Relaxed structures: I4/mmm Ba4Sb2O(001) on Pnma GeSe(001)

3 cells of Ba4Sb2O(001) on 2 of GeSe(001), with [1-10] along [010]; the film is strained by +1.9% and −2.1% in the plane and +0.2% along its normal. The learned potential PET-MAD placed the film on the substrate, for up to three pairs of terminations. DFT then relaxed up to 6 Å on each side of the interface, with the rest of the substrate held and the rest of the film rigid, and the same atoms of each slab alone.

The interface (36 Ba, 40 Ge, 9 O, 18 Sb and 40 Se atoms), relaxed in r2SCAN+rVV10:
143
Lattice="-7.5709 0 0 -3.7854 -10.9043 0 0 0 64" pbc="T T F"
Ge -8.517 -10.392 7.325
Ge -4.731 -10.392 7.325
Se -4.735 -1.708 8.605
Se -0.949 -1.708 8.605
Se -10.409 -9.37 8.685
Se -6.623 -9.37 8.685
Ge -6.627 -6.803 9.15
Ge -2.842 -6.803 9.15
Ge -6.628 -1.326 10.285
Ge -2.843 -1.326 10.285
Se -8.52 -7.095 10.818
Se -4.734 -7.095 10.818
Se -6.623 -3.816 10.899
Se -2.838 -3.816 10.899
Ge -8.517 -9.614 11.47
Ge -4.731 -9.614 11.47
Ge -8.515 -4.086 12.595
Ge -4.73 -4.086 12.595
Se -10.41 -9.292 13.157
Se -6.625 -9.292 13.157
Se -4.732 -1.612 13.26
Se -0.946 -1.612 13.26
Ge -6.625 -6.796 13.74
Ge -2.839 -6.796 13.74
Ge -6.624 -1.344 14.962
Ge -2.839 -1.344 14.962
Se -8.517 -7.064 15.442
Se -4.732 -7.064 15.442
Se -6.625 -3.84 15.545
Se -2.839 -3.84 15.545
Ge -8.517 -9.56 16.025
Ge -4.732 -9.56 16.025
Ge -8.517 -4.108 17.248
Ge -4.732 -4.108 17.248
Se -10.41 -9.292 17.728
Se -6.625 -9.292 17.728
Se -4.732 -1.612 17.831
Se -0.946 -1.612 17.831
Ge -6.625 -6.796 18.311
Ge -2.839 -6.796 18.311
Ge -6.624 -1.344 19.533
Ge -2.839 -1.344 19.533
Se -8.517 -7.064 20.013
Se -4.732 -7.064 20.013
Se -6.625 -3.84 20.116
Se -2.839 -3.84 20.116
Ge -8.517 -9.56 20.596
Ge -4.732 -9.56 20.596
Ge -8.517 -4.108 21.819
Ge -4.732 -4.108 21.819
Se -10.41 -9.292 22.299
Se -6.625 -9.292 22.299
Se -4.732 -1.612 22.402
Se -0.946 -1.612 22.402
Ge -6.625 -6.796 22.882
Ge -2.839 -6.796 22.882
Ge -6.624 -1.344 24.105
Ge -2.839 -1.344 24.105
Se -8.517 -7.064 24.584
Se -4.732 -7.064 24.584
Se -2.819 -3.816 24.688
Se -6.622 -3.83 24.768
Ge -4.726 -9.554 25.152
Ge -8.524 -9.549 25.212
Ge -4.683 -4.097 26.395
Ge -8.493 -4.102 26.492
Se -10.448 -9.267 26.894
Se -6.587 -9.322 26.892
Se -4.712 -1.561 26.943
Se -1.006 -1.551 26.952
Ge -6.713 -6.898 27.617
Ge -2.775 -6.816 27.628
Ge -6.634 -1.445 28.618
Ge -2.873 -1.291 28.645
Se -6.579 -3.831 28.922
Se -8.55 -7.494 29.25
Se -4.735 -7.307 29.301
Se -2.676 -3.84 29.457
Ge -4.441 -5.231 30.763
Ge -8.112 -4.13 30.827
Ba -10.498 -9.684 31.028
Ba -7.074 -6.831 32.017
Ba -3.62 -2.398 32.295
Sb -7.377 -2.256 32.626
Sb -3.226 -6.447 32.819
Sb -7.393 -9.98 32.873
O -3.524 -2.648 35.054
Ba -9.097 -4.438 35.208
Ba -5.339 -8.147 35.291
Ba -5.364 -4.49 35.288
Ba -5.508 -0.783 35.283
Ba -1.655 -0.751 35.282
Ba -9.147 -8.13 35.382
O -7.242 -6.29 35.472
O -3.516 -9.905 35.802
Sb -7.287 -9.912 37.78
Sb -3.501 -6.277 37.78
Sb -7.287 -2.642 37.78
Ba -3.501 -9.912 38.381
Ba -7.287 -6.277 38.381
Ba -3.502 -2.642 38.381
Ba -7.287 -9.912 41.287
Ba -3.501 -6.277 41.287
Ba -7.287 -2.642 41.287
Sb -3.501 -9.912 41.888
Sb -7.287 -6.277 41.888
Sb -3.502 -2.642 41.888
O -7.287 -9.912 44.402
Ba -9.18 -8.094 44.402
Ba -5.394 -8.094 44.402
O -3.501 -6.277 44.402
Ba -5.394 -4.46 44.402
Ba -1.609 -4.46 44.402
O -7.287 -2.642 44.402
Ba -5.394 -0.825 44.402
Ba -1.609 -0.825 44.402
Sb -3.501 -9.912 46.916
Sb -7.287 -6.277 46.916
Sb -3.502 -2.642 46.916
Ba -7.287 -9.912 47.517
Ba -3.501 -6.277 47.517
Ba -7.287 -2.642 47.517
Ba -3.501 -9.912 50.423
Ba -7.287 -6.277 50.423
Ba -3.502 -2.642 50.423
Sb -7.287 -9.912 51.025
Sb -3.501 -6.277 51.025
Sb -7.287 -2.642 51.025
Ba -9.175 -8.099 53.657
Ba -5.387 -8.094 53.657
Ba -5.39 -4.464 53.657
Ba -1.602 -4.459 53.657
Ba -5.387 -0.824 53.657
Ba -1.605 -0.83 53.657
O -3.491 -9.908 54.004
O -7.277 -6.274 54.004
O -3.491 -2.639 54.004
Sb -7.28 -9.914 56.078
Sb -3.494 -6.279 56.078
Sb -7.28 -2.644 56.078
Ba -3.496 -9.912 56.643
Ba -7.281 -6.277 56.643
Ba -3.496 -2.642 56.643

The strained slab of I4/mmm Ba4Sb2O(001) alone (36 Ba, 9 O and 18 Sb atoms), relaxed in r2SCAN+rVV10:
63
Lattice="-7.5709 0 0 -3.7854 -10.9043 0 0 0 38.4" pbc="T T F"
Ba -3.53 -9.903 6.982
Ba -7.317 -6.268 6.982
Ba -3.529 -2.634 6.982
Sb -7.316 -9.903 7.502
Sb -3.53 -6.268 7.502
Sb -7.316 -2.634 7.503
O -3.53 -9.902 9.601
O -7.315 -6.268 9.602
O -3.529 -2.633 9.602
Ba -9.208 -8.086 9.937
Ba -5.424 -8.085 9.936
Ba -5.423 -4.451 9.936
Ba -1.638 -4.45 9.939
Ba -5.424 -0.816 9.936
Ba -1.638 -0.816 9.937
Sb -7.318 -9.902 12.582
Sb -3.533 -6.267 12.582
Sb -7.318 -2.633 12.582
Ba -3.533 -9.902 13.183
Ba -7.318 -6.267 13.183
Ba -3.533 -2.633 13.183
Ba -7.318 -9.902 16.089
Ba -3.533 -6.267 16.089
Ba -7.318 -2.633 16.089
Sb -3.533 -9.902 16.69
Sb -7.318 -6.267 16.69
Sb -3.533 -2.633 16.69
O -7.318 -9.902 19.204
Ba -9.211 -8.085 19.204
Ba -5.426 -8.085 19.204
O -3.533 -6.267 19.204
Ba -5.426 -4.45 19.204
Ba -1.64 -4.45 19.204
O -7.318 -2.633 19.204
Ba -5.426 -0.815 19.204
Ba -1.64 -0.815 19.204
Sb -3.533 -9.902 21.718
Sb -7.318 -6.267 21.718
Sb -3.533 -2.633 21.718
Ba -7.318 -9.902 22.319
Ba -3.533 -6.267 22.319
Ba -7.318 -2.633 22.319
Ba -3.533 -9.902 25.225
Ba -7.318 -6.267 25.225
Ba -3.533 -2.633 25.225
Sb -7.318 -9.902 25.827
Sb -3.533 -6.267 25.827
Sb -7.318 -2.633 25.827
Ba -9.207 -8.089 28.459
Ba -5.419 -8.084 28.459
Ba -5.421 -4.455 28.459
Ba -1.633 -4.449 28.459
Ba -5.419 -0.815 28.459
Ba -1.636 -0.82 28.459
O -3.522 -9.899 28.806
O -7.308 -6.264 28.806
O -3.522 -2.629 28.806
Sb -7.311 -9.904 30.88
Sb -3.526 -6.27 30.88
Sb -7.311 -2.635 30.88
Ba -3.527 -9.902 31.445
Ba -7.313 -6.268 31.445
Ba -3.527 -2.633 31.445
